Relaxed structures: Fm-3m ScB12(100) on Pm-3m MgAg(100)

2 cells of ScB12(100) on 5 of MgAg(100), with [010] along [012]; the film is strained by −0.7% and −0.7% in the plane and +0.7% along its normal. The learned potential PET-MAD placed the film on the substrate, for up to three pairs of terminations. DFT then relaxed up to 6 Å on each side of the interface, with the rest of the substrate held and the rest of the film rigid, and the same atoms of each slab alone.

The strained slab of Fm-3m ScB12(100) alone (72 B and 6 Sc atoms), relaxed in r2SCAN+rVV10:
78
Lattice="3.2858 6.5716 0 -6.5716 3.2858 0 0 0 23.04" pbc="T T F"
B -5.635 4.584 6.477
B -0.705 6.229 6.471
B 0.023 2.58 6.68
B -4.061 4.623 6.677
B 0.872 6.27 6.668
B -1.619 7.514 6.671
B 0.022 7.682 6.828
B -4.909 6.036 6.853
B -6.261 3.333 7.527
B -1.168 3.274 7.482
B -2.793 4.086 7.482
B -1.333 4.974 7.51
B 2.139 5.728 7.475
B -2.813 8.203 7.476
B -2.634 2.373 7.791
B -4.276 7.302 7.811
B -0.733 0.441 8.88
B -1.303 2.061 8.915
B -5.318 2.738 8.879
B -3.681 3.256 8.915
B -0.403 4.417 8.88
B 1.243 4.922 8.915
B -2.339 5.381 8.88
B -2.924 7 8.914
Sc -5.239 5.372 9.184
Sc -0.3 7.037 9.181
B -0.792 3.17 10.134
B -3.098 4.325 10.14
B -4.152 7.551 10.134
B -2.442 8.102 10.147
B -2.502 2.635 10.153
B 1.838 5.964 10.153
B -1.423 4.79 10.276
B -3.063 9.725 10.268
B -3.029 1.586 11.381
B 0.233 2.664 11.375
B -5.784 4.279 11.38
B -4.113 4.842 11.385
B -0.855 5.922 11.38
B -4.672 6.514 11.381
B 0.816 6.485 11.385
B -1.41 7.593 11.375
B -0.369 1.609 12.619
B -4.608 3.716 12.617
Sc -1.947 3.745 12.615
B 0.32 5.359 12.617
B -2.012 6.537 12.619
Sc -3.59 8.674 12.615
B -1.958 1.049 12.654
B -4.106 2.109 12.655
B 0.823 3.752 12.655
B -3.6 5.978 12.654
B -5.817 4.215 13.762
B -0.889 5.858 13.762
B 0.225 2.629 13.92
B -4.137 4.81 13.908
B 0.791 6.453 13.908
B -1.418 7.558 13.92
B -3.038 1.558 13.962
B -4.681 6.486 13.962
B -1.432 4.773 14.941
B -3.075 9.702 14.941
B -0.791 3.16 15.216
B -3.103 4.313 15.206
B 1.826 5.955 15.206
B -2.434 8.089 15.216
B -2.569 2.5 15.315
B -4.212 7.429 15.315
Sc -5.258 5.318 16.049
Sc -0.329 6.961 16.049
B -1.224 1.831 16.168
B -3.905 3.182 16.175
B 1.023 4.825 16.175
B -2.867 6.76 16.168
B -0.521 0.349 16.431
B -5.517 2.855 16.432
B -0.588 4.498 16.432
B -2.164 5.278 16.431

The interface (20 Ag, 72 B, 20 Mg and 6 Sc atoms), relaxed in r2SCAN+rVV10:
118
Lattice="3.2858 6.5716 0 -6.5716 3.2858 0 0 0 35.84" pbc="T T F"
Mg -0.001 0 6.544
Mg -3.286 3.285 6.544
Mg -0.001 3.285 6.544
Mg -3.286 6.571 6.544
Mg -0.001 6.571 6.544
Ag -1.643 1.644 8.09
Ag -4.929 4.93 8.09
Ag -1.643 4.93 8.09
Ag 1.643 4.93 8.09
Ag -1.643 8.215 8.09
Mg 0 0 9.758
Mg -3.285 3.285 9.758
Mg 0 3.285 9.758
Mg -3.285 6.571 9.758
Mg 0 6.571 9.758
Ag -1.643 1.643 11.357
Ag -4.929 4.929 11.357
Ag -1.643 4.929 11.357
Ag 1.643 4.929 11.357
Ag -1.643 8.214 11.357
Mg 0 0 13
Mg -3.286 3.286 13
Mg 0 3.286 13
Mg -3.286 6.572 13
Mg 0 6.572 13
Ag -4.934 4.924 14.61
Ag -1.738 1.463 14.694
Ag 1.564 5.01 14.694
Ag -1.541 5.109 14.698
Ag -1.561 8.138 14.694
Mg -0.129 3.236 16.069
Mg -3.151 3.338 16.063
Mg -3.277 6.7 16.264
Mg -3.294 9.726 16.274
Mg 0.003 6.572 16.733
Ag -4.926 4.929 17.412
Ag -1.33 1.563 18.006
Ag -1.947 5.006 17.995
Ag -4.424 2.335 18.16
Ag 1.161 4.242 18.157
B -3.648 4.298 19.449
B 1.349 6.063 19.358
B -1.346 7.085 19.361
B 0.367 2.282 19.45
B -0.342 5.768 19.541
B -5.308 4.151 19.649
B 0.345 7.383 19.551
B -4.546 5.712 19.657
B 2.466 5.368 20.402
B -2.462 7.783 20.403
B -0.818 2.866 20.454
B -2.462 3.714 20.453
B -2.317 1.992 20.675
B -0.964 4.588 20.674
B -3.937 6.931 20.683
B -2.631 9.506 20.682
B -1.087 1.613 21.857
B -3.316 2.74 21.871
B 0.03 3.845 21.871
B 1.618 4.44 21.858
B -2.193 4.956 21.858
B -2.692 6.577 21.862
B 2.698 6.564 21.861
B -1.617 8.717 21.855
Sc 0.004 6.576 21.996
Sc -4.924 4.938 22.051
B -0.478 2.704 23.085
B -2.801 3.87 23.093
B 2.144 5.505 23.12
B -3.83 7.131 23.14
B -2.137 7.641 23.114
B -2.174 2.216 23.157
B -1.114 4.346 23.17
B -2.742 9.29 23.151
B 0.53 2.189 24.326
B -5.486 3.804 24.33
B -3.815 4.367 24.335
B -0.558 5.447 24.33
B -4.374 6.039 24.331
B 1.114 6.01 24.335
B -1.113 7.118 24.326
B 0.555 7.682 24.331
B -0.072 1.133 25.569
B -4.311 3.241 25.567
Sc -1.65 3.27 25.566
B 1.121 3.276 25.606
B 0.618 4.884 25.567
B -3.303 5.503 25.604
B -1.715 6.062 25.569
B 1.626 7.146 25.604
Sc -3.293 8.198 25.566
B -0.522 8.205 25.606
B -5.52 3.74 26.713
B -0.591 5.383 26.713
B 0.523 2.154 26.871
B -3.84 4.335 26.858
B -4.384 6.011 26.913
B 1.089 5.978 26.858
B -1.12 7.082 26.871
B 0.545 7.654 26.913
B -1.134 4.298 27.891
B -2.777 9.227 27.891
B -0.493 2.685 28.166
B -2.805 3.837 28.156
B 2.123 5.48 28.156
B -2.136 7.614 28.166
B -2.271 2.025 28.265
B -3.914 6.954 28.265
Sc -4.96 4.843 29
Sc -0.032 6.486 29
B -0.926 1.356 29.119
B -3.608 2.707 29.126
B 1.321 4.35 29.126
B -2.569 6.285 29.119
B -0.29 4.023 29.382
B -1.866 4.803 29.382
B 3.063 6.446 29.382
B -1.933 8.951 29.382

The interface (20 Ag, 72 B, 20 Mg and 6 Sc atoms), relaxed in r2SCAN+rVV10:
118
Lattice="3.2858 6.5716 0 -6.5716 3.2858 0 0 0 36" pbc="T T F"
Mg -0.001 0 6.52
Mg -3.286 3.285 6.52
Mg -0.001 3.285 6.52
Mg -3.286 6.571 6.52
Mg -0.001 6.571 6.52
Ag -1.643 1.644 8.066
Ag -4.929 4.93 8.066
Ag -1.643 4.93 8.066
Ag 1.643 4.93 8.066
Ag -1.643 8.215 8.066
Mg 0 0 9.734
Mg -3.285 3.285 9.734
Mg 0 3.285 9.734
Mg -3.285 6.571 9.734
Mg 0 6.571 9.734
Ag -1.643 1.643 11.333
Ag -4.929 4.929 11.333
Ag -1.643 4.929 11.333
Ag 1.643 4.929 11.333
Ag -1.643 8.214 11.333
Mg 0 0 12.976
Mg -3.286 3.286 12.976
Mg 0 3.286 12.976
Mg -3.286 6.572 12.976
Mg 0 6.572 12.976
Ag -1.703 1.633 14.612
Ag -4.912 4.919 14.601
Ag 1.682 4.942 14.635
Ag -1.662 4.976 14.592
Ag -1.639 8.214 14.677
Mg 0.002 3.304 15.935
Mg -3.347 3.377 16.212
Mg 3.252 6.52 16.198
Mg -3.189 6.537 16.305
Mg -0.027 6.623 16.267
Ag -1.542 1.87 17.607
Ag 1.506 4.771 17.668
Ag -5.145 5.049 17.683
Ag -1.381 4.698 17.869
Ag -1.621 8.36 17.995
B -0.128 5.388 19.717
B 0.62 1.73 19.849
B -3.241 2.158 19.816
B -1.676 2.89 19.762
B -5.558 3.342 19.814
B -0.687 7.049 19.83
B 1.736 4.444 19.855
B -3.191 8.275 19.855
Sc -3.253 5.231 19.999
Sc 1.804 6.887 20.061
B -1.047 4.167 20.84
B -0.488 2.43 20.943
B 1.237 3.026 20.897
B -4.208 3.146 20.933
B -2.15 7.252 20.866
B 0.62 4.697 21.093
B -0.635 8.029 21.276
B -2.448 8.936 21.276
B -2.669 6.249 22.148
B -1.002 1.375 22.22
B -3.7 4.196 22.176
B -2.009 4.641 22.16
B -4.36 5.816 22.193
B 1.195 5.777 22.286
B 2.939 6.266 22.347
B 0.554 7.455 22.349
Sc 0.113 3.58 23.436
B 0.12 0.913 23.525
B -2.045 1.991 23.526
B -2.594 3.596 23.479
B -4.835 4.703 23.49
B 2.288 5.172 23.543
B -1.543 5.76 23.48
B -3.732 6.861 23.486
B 0.064 6.288 23.553
Sc -1.531 8.521 23.69
B -0.982 1.411 24.785
B -3.731 4.116 24.788
B -2.059 4.671 24.78
B -4.296 5.786 24.788
B 1.197 5.758 24.788
B -2.625 6.34 24.785
B 2.87 6.314 24.78
B 0.633 7.429 24.788
B -0.437 2.496 25.979
B -4.273 3.036 25.99
B 1.244 3.016 26.003
B -1.025 4.153 25.996
B 0.656 4.679 25.99
B -2.08 7.425 25.979
B -0.399 7.945 26.003
B -2.668 9.081 25.996
Sc -3.179 5.228 27.032
Sc 1.75 6.871 27.032
B 0.689 1.936 27.26
B -3.144 2.458 27.26
B -1.559 3.065 27.26
B -5.418 3.589 27.26
B 1.785 4.101 27.26
B -0.49 5.232 27.26
B -0.954 6.865 27.26
B -3.201 7.994 27.26
B -4.173 3.241 28.449
B 0.756 4.884 28.449
B -0.541 2.287 28.467
B -2.184 7.216 28.467
B 0.921 3.181 28.674
B -0.704 3.993 28.676
B -0.722 8.11 28.674
B -2.347 8.922 28.676
B -1.169 1.035 29.443
B -3.55 4.497 29.438
B -2.811 5.964 29.443
B 1.379 6.139 29.438
B -1.925 4.598 29.517
B -4.436 5.859 29.522
B 3.004 6.241 29.517
B 0.493 7.502 29.522

The strained slab of Fm-3m ScB12(100) alone (72 B and 6 Sc atoms), relaxed in r2SCAN+rVV10:
78
Lattice="3.2858 6.5716 0 -6.5716 3.2858 0 0 0 23.04" pbc="T T F"
B 0.529 2.29 6.612
B -1.225 3.167 6.613
B 1.406 4.043 6.611
B -0.349 4.92 6.612
Sc 1.732 6.889 6.811
B -2.794 2.63 6.859
B -5.531 3.998 6.859
Sc -3.196 5.248 6.935
B -0.86 6.497 6.861
B -3.597 7.866 6.861
B -0.249 7.882 7.601
B -2.856 9.185 7.603
B -4.259 3.122 7.658
B -2.132 7.375 7.663
B 1.312 2.994 7.975
B -1.131 4.216 7.976
B -0.401 2.622 8.086
B 0.582 4.588 8.084
B 2.696 6.41 8.999
B 0.773 7.371 8.996
B -3.797 4.044 9.075
B -2.184 4.742 9.129
B -4.204 5.752 9.126
B -2.592 6.452 9.08
B -0.943 1.538 9.21
B 1.125 5.673 9.207
B 0.124 0.79 10.382
B -2.187 1.936 10.382
B -2.727 3.559 10.374
B -4.825 4.614 10.376
B 2.359 5.267 10.383
B -1.56 5.881 10.375
B 0.062 6.424 10.383
B -3.674 6.931 10.376
Sc 0.092 3.605 10.454
Sc -1.554 8.531 10.585
B -0.998 1.43 11.664
B -3.748 4.135 11.667
B -2.075 4.691 11.66
B -4.312 5.805 11.667
B 1.181 5.778 11.667
B 2.854 6.333 11.66
B -2.641 6.359 11.664
B 0.616 7.448 11.667
B -0.453 2.515 12.858
B 1.228 3.035 12.882
B -4.289 3.055 12.869
B -1.041 4.172 12.875
B 0.639 4.698 12.869
B -2.096 7.444 12.858
B -0.415 7.964 12.882
B -2.684 9.1 12.875
Sc -3.195 5.247 13.911
Sc 1.734 6.89 13.911
B 0.672 1.955 14.139
B -3.16 2.477 14.139
B -1.575 3.084 14.139
B -5.435 3.608 14.139
B 1.768 4.12 14.139
B -0.506 5.251 14.139
B -0.971 6.884 14.139
B -3.218 8.013 14.139
B -0.558 2.306 15.346
B -4.189 3.26 15.329
B 0.74 4.903 15.329
B -2.201 7.235 15.346
B 0.905 3.2 15.553
B -0.721 4.012 15.555
B -0.738 8.129 15.553
B -2.364 8.941 15.555
B -1.185 1.054 16.322
B -3.566 4.516 16.317
B -2.828 5.983 16.322
B 1.363 6.159 16.317
B -1.941 4.617 16.396
B -4.452 5.879 16.401
B 2.988 6.26 16.396
B 0.476 7.521 16.401
